Relaxed surfaces of LiGeSbTe3 (P3m1)

Miller indices refer to the conventional cell with roughly a = 4.3 Å, c = 10.7 Å. A slab's termination, or an adsorbate's site, needn't be the most stable one. Unless it was free, the lattice is the bulk crystal's, which may come from another functional.

A (10-12) slab (5 Ge, 5 Li, 5 Sb and 15 Te atoms), relaxed in r2SCAN with the first 6 atoms held:
30
Lattice="4.2768 0 0 0 13.023 0 0 0 26.642" pbc="T T F"
Ge 2.138 10.866 13.233
Li 2.138 6.671 13.333
Te 0 0.192 13.356
Sb 2.138 2.371 13.362
Te 0 4.61 13.409
Te 0 8.935 13.398
Te 0 4.461 7.196
Te 0 8.883 7.183
Sb 2.138 6.724 7.325
Te 0 0.058 7.386
Ge 2.138 1.939 7.396
Li 2.138 10.798 7.521
Li 0 8.86 10.012
Te 2.138 2.262 10.143
Sb 0 4.431 10.11
Te 2.138 6.724 10.171
Ge 0 12.918 10.268
Te 2.138 11.038 10.417
Te 2.138 2.587 16.299
Li 0 4.673 16.433
Te 2.138 6.922 16.366
Ge 0 8.81 16.411
Te 2.138 11.171 16.5
Sb 0 0.392 16.611
Ge 2.138 6.489 19.114
Li 2.138 2.421 19.306
Te 0 4.717 19.258
Sb 2.138 10.959 19.342
Te 0 0.527 19.455
Te 0 8.963 19.471

A (11-20) slab (5 Ge, 5 Li, 5 Sb and 15 Te atoms), relaxed in r2SCAN with the first 6 atoms held:
30
Lattice="7.4077 0 0 0 10.711 0 0 0 22.8336" pbc="T T F"
Te 4.938 1.86 11.417
Ge 2.469 3.354 11.417
Te 0 5.357 11.417
Sb 4.938 7.152 11.417
Te 2.469 9.021 11.417
Li 0 10.672 11.417
Te 2.228 9.105 7.061
Te 7.368 5.369 7.151
Sb 5.141 6.983 7.204
Te 4.99 1.86 7.316
Ge 2.784 3.257 7.364
Li 0.08 0.051 7.504
Li 3.564 10.709 8.931
Sb 1.254 7.371 9.039
Te 3.664 5.388 9.151
Te 5.987 8.937 9.188
Te 1.203 1.967 9.323
Ge 6.24 3.546 9.325
Te 1.203 1.967 13.51
Ge 6.24 3.546 13.508
Te 5.987 8.937 13.645
Te 3.664 5.388 13.682
Sb 1.254 7.371 13.794
Li 3.564 10.709 13.903
Li 0.08 0.051 15.33
Te 4.99 1.86 15.517
Ge 2.784 3.257 15.47
Sb 5.141 6.983 15.63
Te 7.368 5.369 15.682
Te 2.228 9.105 15.772

A (10-13) slab (5 Ge, 5 Li, 5 Sb and 15 Te atoms), relaxed in r2SCAN with the first 12 atoms held:
30
Lattice="4.2768 0 0 2.1384 15.4335 0 0 0 26.6218" pbc="T T F"
Sb 4.277 3.186 10.95
Te 2.138 5.372 11.438
Li 4.277 7.406 11.77
Te 2.138 9.614 12.281
Ge 4.277 11.539 12.5
Te 2.138 13.818 13.085
Sb 2.138 0.519 13.52
Te 4.277 2.705 14.009
Li 2.138 4.74 14.341
Te 4.277 6.947 14.852
Ge 2.138 8.873 15.07
Te 4.277 11.151 15.655
Te 2.138 14.841 7.301
Ge 2.138 1.171 7.7
Te 4.277 3.756 8.064
Sb 2.138 5.889 8.607
Te 4.277 8.04 8.963
Li 2.138 9.824 9.385
Te 4.277 12.17 9.768
Ge 2.138 14.035 9.957
Te 2.138 1.037 10.51
Sb 2.138 13.343 16.27
Te 2.138 0.149 16.616
Li 4.277 2.309 16.758
Te 2.138 4.302 17.273
Ge 4.277 6.078 17.475
Te 2.138 8.363 18.234
Sb 4.277 10.321 18.417
Li 4.277 14.354 19.082
Te 2.138 12.793 19.159
